Relaxed crystal structures

Ti2Ni (I4/mmm), relaxed in r2SCAN:
{"group": "I4/mmm", "cell": {"a": 2.992, "c": 9.676}, "sites": [["Ti", "4e", 0, 0, 0.3429], ["Ni", "2a", 0, 0, 0]]}
